Relaxed structures: Pm-3m PaIr3(100) on P4/nmm LaOBr(001)

1 cell of PaIr3(100) on 1 of LaOBr(001), with [001] along [100]; the film is strained by +2.3% and +2.3% in the plane and −2.0% along its normal. The learned potential PET-MAD placed the film on the substrate, for up to three pairs of terminations. DFT then relaxed up to 6 Å on each side of the interface, with the rest of the substrate held and the rest of the film rigid, and the same atoms of each slab alone.

The interface (6 Br, 9 Ir, 6 La, 6 O and 3 Pa atoms), relaxed in r2SCAN+rVV10:
30
Lattice="4.1433 0 0 0 4.1433 0 0 0 46.08" pbc="T T F"
Br 2.07 0.003 6.534
La 0.003 2.072 8.122
O 0.007 0.002 9.319
O 2.076 2.072 9.317
La 2.073 0.003 10.52
Br 0 2.072 12.011
Br 2.072 0 14.037
La 0 2.072 15.53
O 0 0 16.724
O 2.072 2.072 16.724
La 2.072 0 17.919
Br 0 2.072 19.412
Br 2.072 0 21.437
La 4.138 2.078 22.934
O 4.137 0.007 24.129
O 2.065 2.078 24.129
La 2.064 0.008 25.336
Br 4.132 2.083 26.725
Pa 4.106 2.111 29.701
Ir 2.035 0.038 29.909
Ir 4.106 0.04 31.749
Ir 2.034 2.111 31.749
Ir 2.033 0.04 33.743
Pa 4.105 2.112 33.732
Ir 4.105 0.042 35.699
Ir 2.032 2.111 35.697
Ir 2.034 0.041 37.668
Pa 4.104 2.113 37.762
Ir 4.112 0.043 39.521
Ir 2.036 2.104 39.522

The strained slab of Pm-3m PaIr3(100) alone (9 Ir and 3 Pa atoms), relaxed in r2SCAN+rVV10:
12
Lattice="4.1433 0 0 0 4.1433 0 0 0 23.04" pbc="T T F"
Pa 4.066 2.161 6.613
Ir 1.994 0.089 6.834
Ir 4.066 0.089 8.646
Ir 1.994 2.16 8.646
Ir 1.994 0.088 10.642
Pa 4.066 2.16 10.64
Ir 4.066 0.09 12.604
Ir 1.994 2.159 12.602
Ir 1.996 0.089 14.573
Pa 4.066 2.162 14.667
Ir 4.073 0.091 16.426
Ir 1.997 2.153 16.427

The interface (6 Br, 9 Ir, 6 La, 6 O and 3 Pa atoms), relaxed in r2SCAN+rVV10:
30
Lattice="4.1433 0 0 0 4.1433 0 0 0 48" pbc="T T F"
Br 2.07 0.003 7.349
La 0.003 2.072 8.937
O 0.007 0.002 10.134
O 2.076 2.072 10.132
La 2.073 0.003 11.335
Br 0 2.072 12.826
Br 2.072 0 14.852
La 0 2.072 16.345
O 0 0 17.54
O 2.072 2.072 17.54
La 2.072 0 18.734
Br 0 2.072 20.227
Br 2.072 0 22.253
La 0.001 2.082 23.741
O 0.001 0.013 24.927
O 2.073 2.084 24.95
La 2.073 0.008 26.134
Br 0.002 2.092 27.588
Ir 2.074 2.35 29.231
Pa 2.074 0.353 30.958
Ir 0.002 2.46 31.077
Ir 0.002 0.376 33
Ir 2.074 2.446 32.989
Pa 2.074 0.372 34.975
Ir 0.002 2.443 34.976
Ir 2.076 2.445 36.929
Ir 0.001 0.37 36.966
Ir 0 2.441 38.87
Pa 2.073 0.369 39.068
Ir 4.141 0.367 40.639

The strained slab of Pm-3m PaIr3(100) alone (9 Ir and 3 Pa atoms), relaxed in r2SCAN+rVV10:
12
Lattice="4.1433 0 0 0 4.1433 0 0 0 25.6" pbc="T T F"
Ir 2.08 2.492 7.15
Pa 2.076 0.425 8.747
Ir 0.007 2.499 8.906
Ir 0.007 0.427 10.837
Ir 2.079 2.498 10.826
Pa 2.079 0.427 12.8
Ir 0.007 2.498 12.801
Ir 0.006 0.425 14.791
Ir 2.081 2.5 14.754
Ir 0.004 2.496 16.695
Pa 2.077 0.424 16.893
Ir 0.003 0.423 18.464

The interface (6 Br, 9 Ir, 6 La, 6 O and 3 Pa atoms), relaxed in r2SCAN+rVV10:
30
Lattice="4.1433 0 0 0 4.1433 0 0 0 46.08" pbc="T T F"
Br 2.07 0.003 6.945
La 0.003 2.072 8.534
O 0.007 0.002 9.73
O 2.076 2.072 9.728
La 2.073 0.003 10.931
Br 0 2.072 12.423
Br 2.072 0 14.448
La 0 2.072 15.941
O 0 0 17.136
O 2.072 2.072 17.136
La 2.072 0 18.33
Br 0 2.072 19.824
Br 2.072 0 21.849
La 4.137 2.064 23.334
O 2.064 2.062 24.537
O 4.135 4.134 24.537
La 2.064 4.134 25.737
Br 4.121 2.047 27.122
Ir 1.268 1.202 29.259
Ir 3.279 3.334 29.259
Ir 3.217 1.14 31.147
Pa 1.179 3.245 31.085
Ir 1.177 1.173 33.13
Ir 3.249 3.243 33.13
Ir 3.265 1.189 35.105
Pa 1.19 3.257 35.089
Ir 1.197 1.186 37.106
Ir 3.267 3.256 37.107
Ir 3.266 1.179 38.985
Pa 1.196 3.253 39.117

The strained slab of Pm-3m PaIr3(100) alone (9 Ir and 3 Pa atoms), relaxed in r2SCAN+rVV10:
12
Lattice="4.1433 0 0 0 4.1433 0 0 0 23.04" pbc="T T F"
Ir 1.17 1.156 6.616
Ir 3.241 3.227 6.616
Pa 1.168 3.228 8.371
Ir 3.24 1.155 8.466
Ir 1.169 1.156 10.449
Ir 3.24 3.228 10.449
Ir 3.242 1.158 12.415
Pa 1.166 3.226 12.399
Ir 1.173 1.155 14.416
Ir 3.244 3.225 14.416
Ir 3.242 1.148 16.294
Pa 1.172 3.222 16.426
